Relaxed structures: Im-3m W(110) on Pnma Pt2Ge3(100)

9 cells of W(110) on 3 of Pt2Ge3(100), with [3-31] along [011]; the film is strained by +3.1% and −2.4% in the plane and −0.1% along its normal. The learned potential PET-MAD placed the film on the substrate, for up to three pairs of terminations. DFT then relaxed up to 6 Å on each side of the interface, with the rest of the substrate held and the rest of the film rigid, and the same atoms of each slab alone.

The interface (Ge36Pt24W54), relaxed in r2SCAN+rVV10:
114
Lattice="3.4341 6.2045 0 -6.8681 6.2045 0 0 0 40.96" pbc="T T F"
Ge -4.287 6.699 6.608
Ge -0.853 6.699 6.608
Ge 2.581 6.699 6.608
Ge -2.571 3.519 7.267
Ge 0.863 3.519 7.267
Ge -2.571 9.724 7.267
Pt -6.004 7.381 8.362
Pt -2.57 7.381 8.362
Pt 0.864 7.381 8.362
Pt -4.287 4.952 8.489
Pt -0.853 4.952 8.489
Pt 2.581 4.952 8.489
Ge -0.855 2.698 9.55
Ge -4.289 8.902 9.55
Ge -0.855 8.902 9.55
Ge -6.004 5.645 10.249
Ge -2.57 5.645 10.249
Ge 0.864 5.645 10.249
Pt 0.858 1.806 11.236
Pt -2.576 8.011 11.236
Pt 0.858 8.011 11.236
Ge -2.576 4.088 12.219
Ge 0.859 4.088 12.219
Ge -2.576 10.292 12.219
Ge -0.859 0.985 12.823
Ge -4.293 7.19 12.823
Ge -0.859 7.19 12.823
Pt -4.293 4.912 13.823
Pt -0.859 4.912 13.823
Pt 2.576 4.912 13.823
Ge -0.859 2.555 14.778
Ge -4.293 8.759 14.778
Ge -0.858 8.759 14.778
Ge -6.01 5.824 15.457
Ge -2.576 5.824 15.457
Ge 0.859 5.824 15.457
Pt 0.859 1.886 16.504
Pt -2.576 8.091 16.504
Pt 0.859 8.091 16.504
Pt -4.295 4.336 16.74
Pt -4.256 10.488 16.749
Pt -0.829 4.285 16.809
Ge -0.834 6.553 17.732
Ge 2.625 6.55 17.683
Ge -4.361 6.582 17.848
Ge -2.61 3.609 18.427
Ge -2.516 9.818 18.45
Ge 0.935 3.797 18.551
Pt -2.531 7.408 19.208
Pt 0.961 7.311 19.301
Pt 0.728 1.389 19.385
Pt 1.577 5.032 20.82
Pt -3.035 3.585 20.866
Ge -6.039 5.754 21.001
Ge -3.177 6.062 21.046
Pt -2.448 9.525 20.96
Ge -0.781 7.438 21.098
Ge -1.069 1.753 21.231
Ge -4.87 8.831 21.174
Ge -0.744 4.561 21.301
W -4.082 5.279 23.232
W -3.347 10.83 23.237
W 0.543 1.155 23.308
W -1.39 6.044 23.338
W 1.297 6.645 23.346
W -3.662 8.055 23.299
W -1.018 8.795 23.297
W -1.788 3.223 23.381
W 0.883 3.929 23.355
W -0.632 2.192 25.537
W -2.935 4.269 25.518
W -0.262 4.952 25.547
W 2.405 5.649 25.524
W -5.229 6.32 25.496
W -2.55 7.028 25.525
W 0.119 7.708 25.539
W -4.826 9.092 25.507
W -2.166 9.785 25.509
W 0.505 1.159 27.75
W -1.789 3.228 27.759
W 0.886 3.914 27.758
W -4.08 5.294 27.759
W -1.41 5.987 27.765
W 1.266 6.672 27.753
W -3.697 8.047 27.755
W -1.023 8.746 27.753
W -3.315 10.805 27.756
W -0.645 2.191 29.994
W -2.934 4.259 29.994
W -0.263 4.948 29.994
W 2.408 5.638 29.994
W -5.224 6.327 29.994
W -2.553 7.016 29.994
W 0.118 7.706 29.994
W -4.842 9.085 29.994
W -2.171 9.774 29.994
W 0.502 1.156 32.219
W -1.788 3.224 32.219
W 0.883 3.913 32.219
W -4.077 5.292 32.219
W -1.406 5.982 32.219
W 1.265 6.671 32.219
W -3.696 8.05 32.219
W -1.025 8.739 32.219
W -3.314 10.807 32.219
W -0.641 2.187 34.369
W -2.93 4.255 34.369
W -0.259 4.945 34.369
W 2.411 5.634 34.369
W -5.22 6.324 34.369
W -2.549 7.013 34.369
W 0.122 7.702 34.369
W -4.838 9.081 34.369
W -2.167 9.77 34.369

The strained slab of Im-3m W(110) alone (W54), relaxed in r2SCAN+rVV10:
54
Lattice="3.4341 6.2045 0 -6.8681 6.2045 0 0 0 24" pbc="T T F"
W 0.514 1.188 6.474
W -1.775 3.256 6.474
W 0.896 3.945 6.474
W -4.065 5.323 6.474
W -1.393 6.014 6.474
W 1.277 6.702 6.474
W -3.683 8.081 6.474
W -1.012 8.771 6.474
W -3.301 10.839 6.474
W -0.631 2.222 8.633
W -2.92 4.29 8.633
W -0.249 4.979 8.633
W 2.422 5.669 8.633
W -5.21 6.358 8.633
W -2.539 7.047 8.633
W 0.132 7.737 8.633
W -4.828 9.116 8.633
W -2.157 9.805 8.633
W 0.513 1.188 10.885
W -1.776 3.256 10.886
W 0.895 3.945 10.886
W -4.066 5.324 10.886
W -1.395 6.014 10.885
W 1.276 6.703 10.886
W -3.684 8.082 10.885
W -1.013 8.771 10.885
W -3.302 10.839 10.886
W -0.632 2.222 13.121
W -2.921 4.29 13.121
W -0.25 4.98 13.121
W 2.421 5.669 13.121
W -5.211 6.359 13.121
W -2.54 7.048 13.121
W 0.131 7.737 13.121
W -4.829 9.116 13.121
W -2.158 9.806 13.121
W 0.515 1.188 15.345
W -1.775 3.256 15.345
W 0.896 3.945 15.345
W -4.064 5.324 15.345
W -1.393 6.013 15.345
W 1.278 6.703 15.345
W -3.682 8.081 15.345
W -1.012 8.771 15.345
W -3.301 10.839 15.345
W -0.628 2.219 17.495
W -2.917 4.287 17.495
W -0.246 4.976 17.495
W 2.424 5.666 17.495
W -5.207 6.355 17.495
W -2.536 7.044 17.495
W 0.135 7.734 17.495
W -4.825 9.113 17.495
W -2.154 9.802 17.495

The interface (Ge36Pt24W54), relaxed in r2SCAN+rVV10:
114
Lattice="3.4341 6.2045 0 -6.8681 6.2045 0 0 0 43.2" pbc="T T F"
Pt 0.86 1.906 7.53
Pt -2.574 8.11 7.53
Pt 0.86 8.11 7.53
Ge -2.574 4.194 8.184
Ge 0.86 4.194 8.184
Ge -2.574 10.399 8.184
Ge -0.857 0.984 8.886
Ge -4.291 7.189 8.886
Ge -0.857 7.189 8.886
Pt -4.292 4.91 9.855
Pt -0.858 4.91 9.855
Pt 2.576 4.91 9.855
Ge -0.858 2.553 10.831
Ge -4.292 8.757 10.831
Ge -0.858 8.757 10.831
Ge -6.007 5.805 11.523
Ge -2.573 5.805 11.523
Ge 0.861 5.805 11.523
Pt 0.859 1.886 12.55
Pt -2.576 8.091 12.55
Pt 0.859 8.091 12.55
Pt -4.293 4.319 12.77
Pt -0.859 4.319 12.77
Pt -4.293 10.523 12.77
Ge -4.293 6.586 13.817
Ge -0.859 6.586 13.817
Ge 2.576 6.586 13.817
Ge -2.576 3.65 14.496
Ge 0.859 3.65 14.496
Ge -2.576 9.854 14.496
Pt -6.01 7.497 15.451
Pt -2.576 7.497 15.451
Pt 0.859 7.497 15.451
Ge -2.576 5.219 16.451
Ge 0.859 5.219 16.451
Ge -2.576 11.424 16.451
Ge -0.858 2.117 17.055
Ge -4.293 8.322 17.055
Ge -0.858 8.322 17.055
Pt -4.33 10.598 18.031
Pt -4.251 4.373 18.054
Pt -0.884 4.388 18.054
Ge -4.268 6.723 18.963
Ge 2.662 6.729 18.98
Ge -0.847 6.812 19.088
Ge -2.576 9.672 19.62
Ge -2.531 3.369 19.734
Ge 0.74 3.435 19.729
Pt -5.914 7.386 20.705
Pt 2.511 4.853 20.794
Pt -1.075 5.072 20.841
Pt 0.976 7.386 20.785
Pt -2.686 7.543 20.772
Pt -4.25 4.867 20.872
Ge -0.751 8.865 22.128
Ge -4.417 8.915 22.348
Ge 0.644 4.93 22.51
Ge -2.614 11.583 22.499
Ge -0.647 1.739 22.573
Ge -2.706 5.846 22.588
W -1.811 2.57 24.633
W 0.894 3.25 24.565
W -4.082 4.607 24.552
W -1.326 5.299 24.627
W -6.342 6.71 24.647
W -3.686 7.398 24.57
W -0.996 8.081 24.577
W -3.313 10.139 24.612
W 1.305 6.066 24.66
W -0.626 1.553 26.832
W -2.936 3.606 26.805
W -0.239 4.295 26.822
W 2.43 4.984 26.821
W -5.195 5.662 26.808
W -2.533 6.355 26.783
W 0.13 7.051 26.827
W -4.823 8.425 26.809
W -2.162 9.109 26.79
W 0.899 3.258 29.048
W -4.059 4.641 29.04
W -1.394 5.326 29.05
W 1.282 6.022 29.044
W -6.348 6.705 29.047
W -3.678 7.397 29.04
W -1.014 8.08 29.04
W -3.297 10.149 29.041
W -1.774 2.573 29.052
W -0.629 1.536 31.283
W -2.919 3.604 31.283
W -0.248 4.293 31.283
W 2.423 4.983 31.283
W -5.208 5.672 31.283
W -2.537 6.362 31.283
W 0.134 7.051 31.283
W -4.826 8.43 31.283
W -2.156 9.119 31.283
W -1.772 2.569 33.508
W 0.899 3.259 33.508
W -4.061 4.637 33.508
W -1.391 5.327 33.508
W 1.28 6.016 33.508
W -6.351 6.706 33.508
W -3.68 7.395 33.508
W -1.009 8.084 33.508
W -3.298 10.153 33.508
W -0.625 1.532 35.657
W -2.915 3.6 35.657
W -0.244 4.29 35.657
W 2.427 4.979 35.657
W -5.204 5.669 35.657
W -2.533 6.358 35.657
W 0.138 7.047 35.657
W -4.822 8.426 35.657
W -2.152 9.116 35.657
